Relaxed structures from a DFT study of these cases:
- dichlorobis(cyclopentadienyl)hafnium adsorbed on a full inhibitor layer of bis(dimethylamino)dimethylsilane (bound by SiMe2(NMe2)2 + H* → SiC4H12N* + C2H7N; 1.7 per nm²) on amorphous HfO2 with 6.7 OH per nm²
- the reaction O-H* + HfCp2Cl2 → O-Hf(C5H5)2Cl* + HCl (HfCp2Cl2 = dichlorobis(cyclopentadienyl)hafnium) at a full inhibitor layer of bis(dimethylamino)dimethylsilane (bound by SiMe2(NMe2)2 + H* → SiC4H12N* + C2H7N; 1.7 per nm²) on amorphous HfO2 with 6.7 OH per nm²
- the reaction O-H* + HfCp2Cl2 → O-Hf(C5H5)Cl2* + CpH (HfCp2Cl2 = dichlorobis(cyclopentadienyl)hafnium) at a full inhibitor layer of bis(dimethylamino)dimethylsilane (bound by SiMe2(NMe2)2 + H* → SiC4H12N* + C2H7N; 1.7 per nm²) on amorphous HfO2 with 6.7 OH per nm²
- the reaction O-[C4H12NSi]* + HfCp2Cl2 → O-Hf(C5H5)2Cl* + [C4H12NSi]Cl (HfCp2Cl2 = dichlorobis(cyclopentadienyl)hafnium) at a full inhibitor layer of bis(dimethylamino)dimethylsilane (bound by SiMe2(NMe2)2 + H* → SiC4H12N* + C2H7N; 1.7 per nm²) on amorphous HfO2 with 6.7 OH per nm²
- dichlorobis(cyclopentadienyl)hafnium adsorbed on a full inhibitor layer of bis(dimethylamino)dimethylsilane (bound by SiMe2(NMe2)2 + H* → SiC4H12N* + C2H7N; 1.7 per nm²), less one molecule per cell, on amorphous HfO2 with 6.7 OH per nm²
- the reaction O-H* + HfCp2Cl2 → O-Hf(C5H5)2Cl* + HCl (HfCp2Cl2 = dichlorobis(cyclopentadienyl)hafnium) at a full inhibitor layer of bis(dimethylamino)dimethylsilane (bound by SiMe2(NMe2)2 + H* → SiC4H12N* + C2H7N; 1.7 per nm²), less one molecule per cell, on amorphous HfO2 with 6.7 OH per nm²
- the reaction O-H* + HfCp2Cl2 → O-Hf(C5H5)Cl2* + CpH (HfCp2Cl2 = dichlorobis(cyclopentadienyl)hafnium) at a full inhibitor layer of bis(dimethylamino)dimethylsilane (bound by SiMe2(NMe2)2 + H* → SiC4H12N* + C2H7N; 1.7 per nm²), less one molecule per cell, on amorphous HfO2 with 6.7 OH per nm²
- the reaction O-[C4H12NSi]* + HfCp2Cl2 → O-Hf(C5H5)2Cl* + [C4H12NSi]Cl (HfCp2Cl2 = dichlorobis(cyclopentadienyl)hafnium) at a full inhibitor layer of bis(dimethylamino)dimethylsilane (bound by SiMe2(NMe2)2 + H* → SiC4H12N* + C2H7N; 1.7 per nm²), less one molecule per cell, on amorphous HfO2 with 6.7 OH per nm²

They can include metastable forms and reference structures, such as a clean host or a free molecule. Learned potentials proposed many of the starting structures, and made any amorphous part.

A slab (C18ClH45Hf29N2O63Si2), relaxed in r2SCAN+rVV10 with the first 49 atoms held:
160
Lattice="11.0452 0 0 -0.3012 10.8186 0 0 0 32.5" pbc="T T F"
H 3.936 6.808 6
O 4.147 7.473 6.655
H 0.503 1.544 7.021
H 2.618 3.776 7.005
O 1.034 0.885 7.479
O 1.971 3.436 7.627
H 6.892 8.544 7.691
O 1.544 9.102 7.869
O 9.528 8.735 8.066
Hf 3.057 7.979 8.209
H 4.377 10.627 8.22
O 2.018 6.307 8.3
O 4.565 9.685 8.312
O 6.901 8.257 8.61
Hf -0.088 9.996 8.559
O 10.165 4.413 8.75
Hf 2.333 1.742 8.914
O 4.261 1.958 8.916
Hf 1.026 4.792 8.981
H 6.879 6.044 8.958
O 9.872 0.572 9.287
O 6.962 5.309 9.578
O 7.571 2.533 9.751
Hf 8.725 8.243 9.782
O 1.72 0.124 9.932
Hf 5.617 9.168 10.042
O 1.548 3.061 10.13
Hf 8.717 4.309 10.109
O 3.958 7.954 10.117
Hf 5.618 2.347 10.356
O 9.403 6.454 10.389
O 10.53 9.066 10.431
O 5.564 0.263 10.567
Hf 8.797 1.012 10.78
O 7.66 9.826 10.836
O 0.983 5.385 10.872
O 5.046 4.194 10.951
O 6.887 7.56 10.973
O 9.74 2.813 11.216
Hf 6.206 5.764 11.69
O 1.466 8.172 11.661
Hf 0.733 10.249 11.7
Hf -0.152 6.857 11.828
Hf 0.517 3.438 11.92
O 7.726 4.499 11.956
O 4.279 2.079 12.061
O 6.846 1.814 12.203
Hf 3.387 7.977 12.179
O 5.192 9.052 12.168
O 9.956 0.168 12.271
O 4.173 6.109 12.338
O 0.981 1.484 12.355
O 2.799 10.167 12.538
Hf 5.144 0.299 12.629
O 10.302 5.028 12.595
Hf 7.391 8.715 12.731
Hf 4.01 4.001 12.764
O 9.41 8.1 12.762
O 2.076 3.844 13.204
O 6.77 6.875 13.451
O 6.674 10.465 13.487
Hf 7.477 3.133 13.614
O 5.754 4.231 13.609
O 0.461 9.923 13.729
O 0.383 6.886 13.91
Hf 10.808 1.08 14.012
O 8.866 1.737 14.246
O 3.025 8.105 14.234
O -0.069 3.162 14.295
O 4.377 0.217 14.509
Hf 10.224 5.178 14.576
Hf 10.165 8.592 14.726
O 8.279 4.696 14.794
O 7.981 8.791 14.799
Hf 2.251 10.07 14.759
H 5.759 4.885 14.913
Hf 7.93 0.138 15.122
O 1.573 1.224 15.143
O 6.571 1.886 15.127
O 3.19 5.16 15.052
Hf 1.862 3.376 15.233
Hf 7.372 6.723 15.349
O 3.862 2.847 15.368
Hf 1.97 6.8 15.418
O 9.649 10.532 15.408
O 9.424 6.86 15.596
O 0.758 5.094 15.8
O 5.86 5.326 15.829
O 1.007 8.611 15.827
Hf 4.946 1.293 16.095
O 6.176 7.932 16.482
H 6.093 9.609 16.633
O 6.216 10.606 16.604
H 5.365 7.524 16.812
O 3.175 10.489 16.771
Hf 4.198 4.645 16.852
O 3.245 6.637 17.084
H 0.313 1.776 17.176
H 7.93 5.01 17.212
H 9.836 3.999 17.325
O 2.336 3.805 17.494
O 4.953 2.749 17.593
H 7.623 2.553 17.814
H 3.29 7.27 17.846
H 0.242 10.389 17.804
H 7.438 6.616 17.865
C 10.973 2.248 18.072
C 7.874 5.637 18.107
H 0.688 8.731 18.12
C 10.176 3.399 18.152
Si 2.668 10.139 18.296
H 5.424 2.853 18.446
H 5.402 9.427 18.409
C 0.857 9.755 18.442
O 5.189 5.242 18.521
H 8.882 5.823 18.467
H 6.777 1.298 18.732
Cl 0.413 6.28 18.705
C 7.417 2.186 18.82
H 3.092 1.696 18.991
N 3.492 8.749 19.022
Hf 1.3 4.066 19.171
C 4.931 8.919 19.245
H 8.355 1.854 19.272
Si 6.594 4.939 19.27
C 3.491 0.755 19.362
H 4.58 0.852 19.376
C 0.208 1.822 19.394
H 5.407 7.941 19.356
C 9.925 3.666 19.529
H 0.507 9.838 19.473
N 6.761 3.212 19.63
H 0.809 0.978 19.675
H 9.351 4.483 19.929
H 3.654 5.916 19.909
H 4.162 3.323 20.022
H 1.869 8.011 20.149
H 5.135 9.505 20.153
C 10.551 2.666 20.281
C 2.861 8.427 20.309
H 3.17 0.616 20.396
C 3.353 3.821 20.526
C 3.083 5.208 20.482
H 6.841 6.902 20.726
H 3.468 7.696 20.841
C 6.693 5.835 20.908
H 6.116 1.768 21.022
C 6.629 2.738 21.002
H 2.781 9.305 20.97
C 2.359 3.209 21.324
C 1.94 5.449 21.279
H 10.535 2.572 21.354
H 1.457 6.399 21.432
H 7.612 2.597 21.475
H 7.534 5.487 21.514
H 5.783 5.726 21.503
H 2.281 2.159 21.552
H 6.049 3.43 21.61
C 1.5 4.227 21.8
H 0.644 4.094 22.442

A slab (C18Cl2H46Hf29N2O63Si2), relaxed in r2SCAN+rVV10 with the first 49 atoms held:
162
Lattice="11.0452 0 0 -0.3012 10.8186 0 0 0 32.5" pbc="T T F"
H 3.936 6.808 6
O 4.147 7.473 6.655
H 0.503 1.544 7.021
H 2.618 3.776 7.005
O 1.034 0.885 7.479
O 1.971 3.436 7.627
H 6.892 8.544 7.691
O 1.544 9.102 7.869
O 9.528 8.735 8.066
Hf 3.057 7.979 8.209
H 4.377 10.627 8.22
O 2.018 6.307 8.3
O 4.565 9.685 8.312
O 6.901 8.257 8.61
Hf -0.088 9.996 8.559
O 10.165 4.413 8.75
Hf 2.333 1.742 8.914
O 4.261 1.958 8.916
Hf 1.026 4.792 8.981
H 6.879 6.044 8.958
O 9.872 0.572 9.287
O 6.962 5.309 9.578
O 7.571 2.533 9.751
Hf 8.725 8.243 9.782
O 1.72 0.124 9.932
Hf 5.617 9.168 10.042
O 1.548 3.061 10.13
Hf 8.717 4.309 10.109
O 3.958 7.954 10.117
Hf 5.618 2.347 10.356
O 9.403 6.454 10.389
O 10.53 9.066 10.431
O 5.564 0.263 10.567
Hf 8.797 1.012 10.78
O 7.66 9.826 10.836
O 0.983 5.385 10.872
O 5.046 4.194 10.951
O 6.887 7.56 10.973
O 9.74 2.813 11.216
Hf 6.206 5.764 11.69
O 1.466 8.172 11.661
Hf 0.733 10.249 11.7
Hf -0.152 6.857 11.828
Hf 0.517 3.438 11.92
O 7.726 4.499 11.956
O 4.279 2.079 12.061
O 6.846 1.814 12.203
Hf 3.387 7.977 12.179
O 5.192 9.052 12.168
O 9.952 0.186 12.272
O 0.992 1.495 12.361
O 4.186 6.144 12.366
O 10.285 5.042 12.607
O 2.782 10.188 12.565
Hf 5.133 0.309 12.651
Hf 7.391 8.724 12.736
Hf 4.039 3.942 12.815
O 9.407 8.111 12.817
O 2.058 4.108 13.163
O 6.814 6.869 13.426
O 6.694 10.479 13.494
Hf 7.411 3.169 13.596
O 5.787 4.387 13.622
O 0.432 9.904 13.734
O 0.398 6.854 13.935
Hf 10.759 1.065 14.006
O -0.044 3.152 14.211
O 3.011 8.094 14.242
O 8.826 1.784 14.331
O 4.447 0.112 14.553
O 3.821 2.734 14.582
Hf 10.286 5.154 14.596
O 8.284 4.753 14.829
Hf 10.163 8.606 14.769
Hf 2.248 10.087 14.766
O 7.857 8.72 14.87
O 6.453 1.938 15.009
O 1.54 1.191 15.075
Hf 1.912 3.32 15.091
Hf 7.816 0.219 15.162
H 5.478 5.348 15.186
Hf 7.474 6.652 15.265
O 3.241 5.122 15.401
Hf 1.988 6.785 15.398
O 9.545 10.514 15.378
O 9.494 6.838 15.64
O 0.788 4.994 15.862
O 0.975 8.611 15.868
Hf 4.688 1.584 15.963
O 5.768 5.803 16.018
O 6.423 0.191 16.743
O 3.084 10.72 16.724
O 2.945 2.919 16.95
H 6.294 3.503 16.998
O 5.377 3.263 17.169
O 3.052 6.9 17.162
H 5.921 10.182 17.196
Hf 4.051 4.981 17.324
H 8.44 4.434 17.352
H 0.143 10.636 17.558
H 2.931 7.709 17.746
Cl 7.325 8.073 17.691
H 2.517 2.791 17.808
H 0.972 1.41 18.07
C 1.041 0.347 18.306
H 9.977 6.423 18.26
Si 2.496 10.573 18.255
C 8.554 4.719 18.392
H 0.495 8.515 18.46
O 5.412 5.713 18.686
N 2.522 8.909 18.839
O 2.922 4.621 18.942
C 9.381 5.767 18.879
H 5.038 0.446 19.079
H 3.908 1.795 19.143
H 7.916 0.637 19.151
H 1.38 7.192 19.232
C 1.251 8.279 19.208
H 0.581 0.195 19.284
C 4.004 0.721 19.307
H 0.247 3.763 19.421
Hf 6.975 6.374 19.403
H 4.543 8.945 19.436
H 7.232 3.276 19.462
C 7.936 4.095 19.502
H 9.326 9.424 19.511
H 3.696 7.443 19.788
C 3.589 8.531 19.766
H 6.764 10.121 19.895
H 10.853 2.157 20.03
C 7.601 10.817 20.045
H 0.897 8.602 20.198
C 8.884 10.078 20.248
C 0.326 3.089 20.279
C 9.265 5.797 20.283
H 3.848 0.548 20.373
Si 2.77 4.231 20.513
N 1.723 2.837 20.604
C 8.363 4.771 20.671
H 4.931 2.996 20.799
H 3.408 8.879 20.792
H 9.733 6.508 20.948
H 10.827 3.545 21.12
H 1.026 5.905 21.102
H 5.052 4.707 21.231
C 7.736 0.769 21.315
C 4.416 3.82 21.297
H 1.401 0.942 21.448
Cl 6.398 7.507 21.396
H 6.896 1.417 21.527
C 1.997 5.613 21.508
C 9.372 10.377 21.468
H 2.623 6.506 21.563
C 1.825 1.917 21.72
H 8.056 4.544 21.682
H 10.283 9.989 21.905
H 2.865 1.764 22.007
C 8.773 0.496 22.131
H 4.315 3.577 22.358
H 1.832 5.262 22.532
H 1.275 2.268 22.61
H 8.925 0.893 23.126

A slab (C13Cl2H40Hf29N2O63Si2), relaxed in r2SCAN+rVV10 with the first 49 atoms held:
151
Lattice="11.0452 0 0 -0.3012 10.8186 0 0 0 32.5" pbc="T T F"
H 3.936 6.808 6
O 4.147 7.473 6.655
H 0.503 1.544 7.021
H 2.618 3.776 7.005
O 1.034 0.885 7.479
O 1.971 3.436 7.627
H 6.892 8.544 7.691
O 1.544 9.102 7.869
O 9.528 8.735 8.066
Hf 3.057 7.979 8.209
H 4.377 10.627 8.22
O 2.018 6.307 8.3
O 4.565 9.685 8.312
O 6.901 8.257 8.61
Hf -0.088 9.996 8.559
O 10.165 4.413 8.75
Hf 2.333 1.742 8.914
O 4.261 1.958 8.916
Hf 1.026 4.792 8.981
H 6.879 6.044 8.958
O 9.872 0.572 9.287
O 6.962 5.309 9.578
O 7.571 2.533 9.751
Hf 8.725 8.243 9.782
O 1.72 0.124 9.932
Hf 5.617 9.168 10.042
O 1.548 3.061 10.13
Hf 8.717 4.309 10.109
O 3.958 7.954 10.117
Hf 5.618 2.347 10.356
O 9.403 6.454 10.389
O 10.53 9.066 10.431
O 5.564 0.263 10.567
Hf 8.797 1.012 10.78
O 7.66 9.826 10.836
O 0.983 5.385 10.872
O 5.046 4.194 10.951
O 6.887 7.56 10.973
O 9.74 2.813 11.216
Hf 6.206 5.764 11.69
O 1.466 8.172 11.661
Hf 0.733 10.249 11.7
Hf -0.152 6.857 11.828
Hf 0.517 3.438 11.92
O 7.726 4.499 11.956
O 4.279 2.079 12.061
O 6.846 1.814 12.203
Hf 3.387 7.977 12.179
O 5.192 9.052 12.168
O 9.95 0.186 12.273
O 0.991 1.494 12.361
O 4.187 6.144 12.368
O 10.284 5.042 12.605
O 2.782 10.188 12.565
Hf 5.135 0.31 12.652
Hf 7.392 8.725 12.736
Hf 4.039 3.942 12.816
O 9.408 8.113 12.817
O 2.058 4.107 13.163
O 6.817 6.868 13.425
O 6.694 10.479 13.496
Hf 7.41 3.17 13.597
O 5.788 4.388 13.622
O 0.431 9.904 13.734
O 0.402 6.851 13.933
Hf 10.757 1.065 14.005
O -0.044 3.151 14.209
O 3.011 8.094 14.242
O 8.824 1.785 14.336
O 4.443 0.113 14.554
O 3.82 2.731 14.58
Hf 10.287 5.152 14.594
O 8.285 4.754 14.828
Hf 10.166 8.608 14.771
Hf 2.248 10.085 14.766
O 7.854 8.718 14.87
O 6.45 1.938 15.009
O 1.538 1.191 15.076
Hf 1.912 3.316 15.091
Hf 7.813 0.22 15.165
H 5.47 5.37 15.183
Hf 7.479 6.657 15.263
O 3.244 5.122 15.397
Hf 1.988 6.782 15.395
O 9.543 10.513 15.376
O 9.498 6.837 15.637
O 0.79 4.992 15.862
O 0.972 8.608 15.867
Hf 4.686 1.582 15.966
O 5.768 5.819 16.016
O 6.412 0.192 16.74
O 3.074 10.712 16.726
O 2.946 2.917 16.951
H 6.296 3.505 16.977
O 5.38 3.271 17.16
O 3.054 6.901 17.157
H 5.913 10.188 17.203
H 8.426 4.422 17.324
Hf 4.059 4.99 17.32
H 0.134 10.598 17.573
H 2.933 7.708 17.746
Cl 7.381 8.091 17.708
H 2.519 2.779 17.807
H 0.951 1.376 18.086
H 10.001 6.375 18.244
C 1.029 0.313 18.319
Si 2.492 10.553 18.259
C 8.545 4.697 18.366
H 0.494 8.487 18.472
O 5.417 5.741 18.675
N 2.524 8.889 18.844
O 2.944 4.632 18.946
C 9.394 5.726 18.859
H 5.025 0.384 19.135
H 3.943 1.773 19.105
H 1.394 7.164 19.225
C 1.258 8.25 19.212
H 0.58 0.153 19.301
C 3.994 0.703 19.313
H 7.19 3.278 19.422
H 0.335 3.78 19.354
Hf 6.995 6.374 19.384
C 7.914 4.079 19.472
H 4.545 8.928 19.452
H 3.697 7.425 19.795
C 3.59 8.512 19.775
H 10.885 2.201 19.981
C 0.374 3.124 20.228
H 0.909 8.562 20.207
C 9.277 5.749 20.262
H 3.792 0.579 20.378
Si 2.818 4.229 20.514
N 1.755 2.843 20.593
C 8.352 4.742 20.645
H 4.988 2.994 20.754
H 3.4 8.858 20.8
H 9.765 6.442 20.933
H 10.866 3.614 21.043
H 1.109 5.932 21.138
H 5.095 4.691 21.246
C 4.467 3.797 21.278
Cl 6.467 7.529 21.38
H 1.339 1 21.511
C 2.067 5.599 21.542
H 2.716 6.472 21.635
C 1.807 1.964 21.745
H 8.036 4.52 21.653
H 2.837 1.771 22.042
H 4.368 3.515 22.329
H 1.274 2.376 22.619
H 1.881 5.22 22.553

A slab (C14Cl2H35Hf29NO63Si), relaxed in r2SCAN+rVV10 with the first 49 atoms held:
145
Lattice="11.0452 0 0 -0.3012 10.8186 0 0 0 30" pbc="T T F"
H 3.936 6.808 6
O 4.147 7.473 6.655
H 0.503 1.544 7.021
H 2.618 3.776 7.005
O 1.034 0.885 7.479
O 1.971 3.436 7.627
H 6.892 8.544 7.691
O 1.544 9.102 7.87
O 9.528 8.735 8.066
Hf 3.057 7.979 8.209
H 4.377 10.627 8.22
O 2.018 6.307 8.3
O 4.565 9.685 8.312
O 6.901 8.257 8.61
Hf -0.088 9.996 8.559
O 10.165 4.413 8.75
Hf 2.333 1.742 8.914
O 4.261 1.958 8.916
Hf 1.026 4.792 8.981
H 6.879 6.044 8.958
O 9.872 0.572 9.287
O 6.962 5.309 9.578
O 7.571 2.533 9.751
Hf 8.725 8.243 9.782
O 1.72 0.124 9.932
Hf 5.617 9.168 10.042
O 1.548 3.061 10.13
Hf 8.717 4.309 10.109
O 3.958 7.954 10.117
Hf 5.618 2.347 10.356
O 9.403 6.454 10.389
O 10.53 9.066 10.431
O 5.564 0.263 10.567
Hf 8.797 1.012 10.78
O 7.66 9.826 10.836
O 0.983 5.385 10.872
O 5.046 4.194 10.951
O 6.887 7.56 10.973
O 9.74 2.813 11.216
Hf 6.206 5.764 11.69
O 1.466 8.172 11.661
Hf 0.733 10.249 11.7
Hf -0.152 6.857 11.828
Hf 0.517 3.438 11.92
O 7.726 4.499 11.956
O 4.279 2.079 12.061
O 6.846 1.814 12.203
Hf 3.387 7.977 12.179
O 5.192 9.052 12.168
O 9.957 0.162 12.266
O 0.982 1.479 12.342
O 4.176 6.113 12.333
O 2.796 10.17 12.539
Hf 5.149 0.301 12.631
O 10.299 5.038 12.599
Hf 7.385 8.702 12.741
Hf 4.028 3.997 12.779
O 9.409 8.092 12.782
O 2.086 3.884 13.161
O 6.744 6.888 13.469
O 6.68 10.457 13.491
Hf 7.479 3.128 13.614
O 5.779 4.255 13.613
O 0.455 9.908 13.732
O 0.391 6.874 13.919
Hf 10.794 1.065 13.991
O -0.069 3.155 14.233
O 3.024 8.117 14.244
O 8.865 1.726 14.254
O 4.403 0.212 14.505
Hf 10.225 5.153 14.585
Hf 10.165 8.592 14.737
O 8.281 4.701 14.806
O 7.957 8.772 14.826
Hf 2.264 10.088 14.76
H 5.789 4.893 14.926
O 3.212 5.203 15.022
Hf 7.913 0.138 15.132
O 1.567 1.222 15.085
O 6.576 1.871 15.108
Hf 1.868 3.325 15.162
O 3.897 2.86 15.263
Hf 7.416 6.702 15.371
Hf 1.945 6.795 15.372
O 9.635 10.522 15.412
O 9.457 6.844 15.621
O 0.748 5.056 15.822
O 5.874 5.333 15.847
O 0.987 8.612 15.868
Hf 4.934 1.334 16.105
O 3.17 10.63 16.684
O 6.267 10.696 16.713
Hf 4.195 4.651 16.812
O 6.595 7.731 16.902
H 6.154 9.752 16.953
H 0.396 0.385 17.23
O 2.344 3.601 17.249
O 2.952 6.453 17.184
H 5.984 7.243 17.47
H 2.846 10.279 17.526
O 5.002 2.784 17.586
H 1.659 4.182 17.603
H 9.254 8.971 17.653
H 7.925 4.308 17.88
H 3.053 6.979 17.986
H 0.295 7.336 18.001
C 0.282 0.684 18.262
H 8.087 6.026 18.304
H 5.406 2.893 18.515
O 5.019 5.421 18.501
H 9.136 0.475 18.603
C 9.561 8.516 18.582
C 7.884 5.028 18.705
C 10.645 7.637 18.768
H 2.357 1.217 18.867
C 10.111 0.736 18.986
C 1.316 1.122 19.131
H 8.699 4.805 19.399
Cl 2.387 9.072 19.383
Si 6.212 5.029 19.528
C 8.927 8.701 19.842
H 7.846 2.63 19.868
N 5.881 3.353 20.013
H 8.056 9.311 20.029
Hf 0.123 9.742 20.015
C 10.692 7.279 20.138
C 10.401 1.148 20.307
C 0.751 1.4 20.387
H 6.66 1.45 20.443
H 3.85 3.762 20.365
C 6.963 2.503 20.492
H 0.393 6.655 20.605
H 4.335 2.091 20.689
H 6.38 7.196 20.678
C 4.649 3.138 20.771
C 9.617 7.918 20.793
C 6.176 6.171 20.997
H 9.694 1.248 21.118
H 1.284 1.702 21.274
H 7.24 2.719 21.534
H 5.196 6.167 21.479
H 6.927 5.901 21.744
H 4.769 3.371 21.837
H 9.398 7.867 21.847
Cl 0.507 9.777 22.381

A slab (C14Cl2H35Hf29NO63Si), relaxed in r2SCAN+rVV10 with the first 49 atoms held:
145
Lattice="11.0452 0 0 -0.3012 10.8186 0 0 0 30" pbc="T T F"
H 3.936 6.808 6
O 4.147 7.473 6.655
H 0.503 1.544 7.021
H 2.618 3.776 7.005
O 1.034 0.885 7.479
O 1.971 3.436 7.627
H 6.892 8.544 7.691
O 1.544 9.102 7.87
O 9.528 8.735 8.066
Hf 3.057 7.979 8.209
H 4.377 10.627 8.22
O 2.018 6.307 8.3
O 4.565 9.685 8.312
O 6.901 8.257 8.61
Hf -0.088 9.996 8.559
O 10.165 4.413 8.75
Hf 2.333 1.742 8.914
O 4.261 1.958 8.916
Hf 1.026 4.792 8.981
H 6.879 6.044 8.958
O 9.872 0.572 9.287
O 6.962 5.309 9.578
O 7.571 2.533 9.751
Hf 8.725 8.243 9.782
O 1.72 0.124 9.932
Hf 5.617 9.168 10.042
O 1.548 3.061 10.13
Hf 8.717 4.309 10.109
O 3.958 7.954 10.117
Hf 5.618 2.347 10.356
O 9.403 6.454 10.389
O 10.53 9.066 10.431
O 5.564 0.263 10.567
Hf 8.797 1.012 10.78
O 7.66 9.826 10.836
O 0.983 5.385 10.872
O 5.046 4.194 10.951
O 6.887 7.56 10.973
O 9.74 2.813 11.216
Hf 6.206 5.764 11.69
O 1.466 8.172 11.661
Hf 0.733 10.249 11.7
Hf -0.152 6.857 11.828
Hf 0.517 3.438 11.92
O 7.726 4.499 11.956
O 4.279 2.079 12.061
O 6.846 1.814 12.203
Hf 3.387 7.977 12.179
O 5.192 9.052 12.168
O 9.977 0.174 12.255
O 4.178 6.123 12.35
O 1.005 1.493 12.359
Hf 5.163 0.302 12.631
O 10.288 5.045 12.597
O 2.788 10.187 12.553
Hf 7.378 8.697 12.743
Hf 4.039 3.953 12.824
O 9.403 8.105 12.787
O 2.07 3.992 13.152
O 6.748 6.894 13.474
O 6.707 10.468 13.479
Hf 7.493 3.153 13.589
O 5.81 4.306 13.607
O 0.456 9.917 13.736
O 0.38 6.892 13.917
Hf 10.789 1.072 13.991
O -0.064 3.162 14.212
O 2.996 8.118 14.248
O 8.866 1.74 14.264
O 4.472 0.072 14.526
Hf 10.231 5.163 14.581
Hf 10.143 8.608 14.732
O 8.288 4.712 14.831
O 7.938 8.772 14.844
Hf 2.266 10.086 14.754
O 3.871 2.795 14.881
H 5.783 4.909 14.944
O 6.561 1.901 15.037
Hf 7.903 0.155 15.137
O 1.537 1.239 15.122
Hf 1.864 3.339 15.124
O 3.215 5.229 15.113
Hf 7.439 6.706 15.384
Hf 1.906 6.811 15.378
O 9.62 10.528 15.392
O 9.477 6.855 15.629
O 0.762 5.057 15.796
O 5.866 5.361 15.863
O 0.975 8.635 15.877
Hf 4.887 1.441 15.971
O 6.531 0.007 16.71
O 3.125 10.765 16.682
Hf 4.175 4.827 16.879
O 6.76 7.623 17.033
H 6.09 9.925 17.043
O 2.442 3.548 17.183
O 2.94 6.588 17.2
H 0.512 0.845 17.265
O 4.991 2.924 17.444
H 2.888 0.099 17.467
H 6.162 7.141 17.619
H 2.65 2.812 17.776
H 7.633 4.403 17.776
H 2.931 7.044 18.046
H 1.032 8.658 17.973
H 8.064 2.724 18.104
C -0.02 0.839 18.209
H 9.73 9.673 18.178
H 5.611 3.046 18.254
C 7.821 3.683 18.576
O 4.993 5.565 18.574
C 9.915 10.605 18.69
C 1.27 8.669 19.031
H 3.381 9.37 19.039
H 0.466 2.829 19.092
C 10.987 1.888 19.169
H 8.696 4.008 19.151
N 6.622 3.539 19.408
H 7.731 6.59 19.453
Cl 3.012 1.338 19.634
C 2.517 9.033 19.594
H 7.058 1.546 19.886
Si 5.828 5.058 19.87
C 9.721 0.156 19.964
H 10.425 7.992 20.01
C 0.401 8.329 20.107
C 10.181 1.471 20.242
C 7.116 6.33 20.319
Hf 0.812 10.761 20.257
C 6.768 2.471 20.394
H 8.783 10.376 20.6
H 6.637 7.25 20.667
H 5.822 2.297 20.904
H 3.969 3.917 21.039
C 2.412 8.952 21.001
H 9.989 2.027 21.145
H 7.537 2.693 21.146
H 7.774 5.973 21.116
C 4.679 4.709 21.287
C 1.109 8.499 21.314
H 4.102 5.612 21.502
H 3.176 9.221 21.715
H 5.203 4.424 22.202
H 0.715 8.355 22.308
Cl 1.015 0.556 22.567
